Relaxed crystal structures

Rb2SnI2Cl2 (I4/mmm), relaxed in r2SCAN+rVV10:
{"group": "I4/mmm", "cell": {"a": 5.48, "c": 18.258}, "sites": [["Rb", "4e", 0, 0, 0.3716], ["Sn", "2a", 0, 0, 0], ["I", "4e", 0, 0, 0.1721], ["Cl", "4c", 0, 0.5, 0]]}

Cs2SnCl6 (Fm-3m), relaxed in r2SCAN+rVV10:
{"group": "Fm-3m", "cell": {"a": 10.285}, "sites": [["Cs", "8c", 0.25, 0.25, 0.25], ["Sn", "4a", 0, 0, 0], ["Cl", "24e", 0.2384, 0, 0]]}

Tl2SnCl6 (Fm-3m), relaxed in r2SCAN+rVV10:
{"group": "Fm-3m", "cell": {"a": 9.871}, "sites": [["Tl", "8c", 0.25, 0.25, 0.25], ["Sn", "4a", 0, 0, 0], ["Cl", "24e", 0.247, 0, 0]]}

Cs2CaSnCl6 (Fm-3m), relaxed in r2SCAN+rVV10:
{"group": "Fm-3m", "cell": {"a": 10.92}, "sites": [["Cs", "8c", 0.25, 0.25, 0.25], ["Sn", "4a", 0, 0, 0], ["Ca", "4b", 0.5, 0.5, 0.5], ["Cl", "24e", 0.2545, 0, 0]]}

SnICl (Pnma), relaxed in r2SCAN+rVV10:
{"group": "Pnma", "cell": {"a": 8.525, "b": 4.384, "c": 10.141}, "sites": [["Sn", "4c", 0.3579, 0.25, 0.1489], ["Cl", "4c", 0.143, 0.25, 0.4466], ["I", "4c", 0.0098, 0.25, 0.8299]]}

Cs2SnBr2Cl4 (I4/mmm), relaxed in r2SCAN+rVV10:
{"group": "I4/mmm", "cell": {"a": 7.49, "c": 10.199}, "sites": [["Cs", "4d", 0, 0.5, 0.25], ["Sn", "2a", 0, 0, 0], ["Br", "4e", 0, 0, 0.255], ["Cl", "8h", 0.2325, 0.2325, 0]]}

Cu2SnCl4 (I422), relaxed in r2SCAN+rVV10:
{"group": "I422", "cell": {"a": 6.939, "c": 6.211}, "sites": [["Sn", "2a", 0, 0, 0], ["Cu", "4c", 0, 0.5, 0], ["Cl", "8j", 0.1767, 0.6767, 0.25]]}

Cs2SnI2Cl2 (Fmm2), relaxed in r2SCAN+rVV10:
{"group": "Fmm2", "cell": {"a": 18.798, "b": 7.886, "c": 7.854}, "sites": [["Cs", "8d", 0.3711, 0, 0.015], ["Sn", "4a", 0, 0, 0.013], ["I", "8d", 0.1682, 0, 0.0155], ["Cl", "8c", 0, 0.2392, 0.2563]]}

CsSn2Br4Cl (I4/mcm), relaxed in r2SCAN+rVV10:
{"group": "I4/mcm", "cell": {"a": 8.268, "c": 15.26}, "sites": [["Cs", "4a", 0, 0, 0.25], ["Sn", "8h", 0.1788, 0.6788, 0], ["Cl", "4c", 0, 0, 0], ["Br", "16l", 0.1579, 0.6579, 0.3704]]}

CsSn2BrCl4 (I4/mcm), relaxed in r2SCAN+rVV10:
{"group": "I4/mcm", "cell": {"a": 8.272, "c": 14.774}, "sites": [["Cs", "4a", 0, 0, 0.25], ["Sn", "8h", 0.1813, 0.6813, 0], ["Br", "4c", 0, 0, 0], ["Cl", "16l", 0.167, 0.667, 0.3738]]}
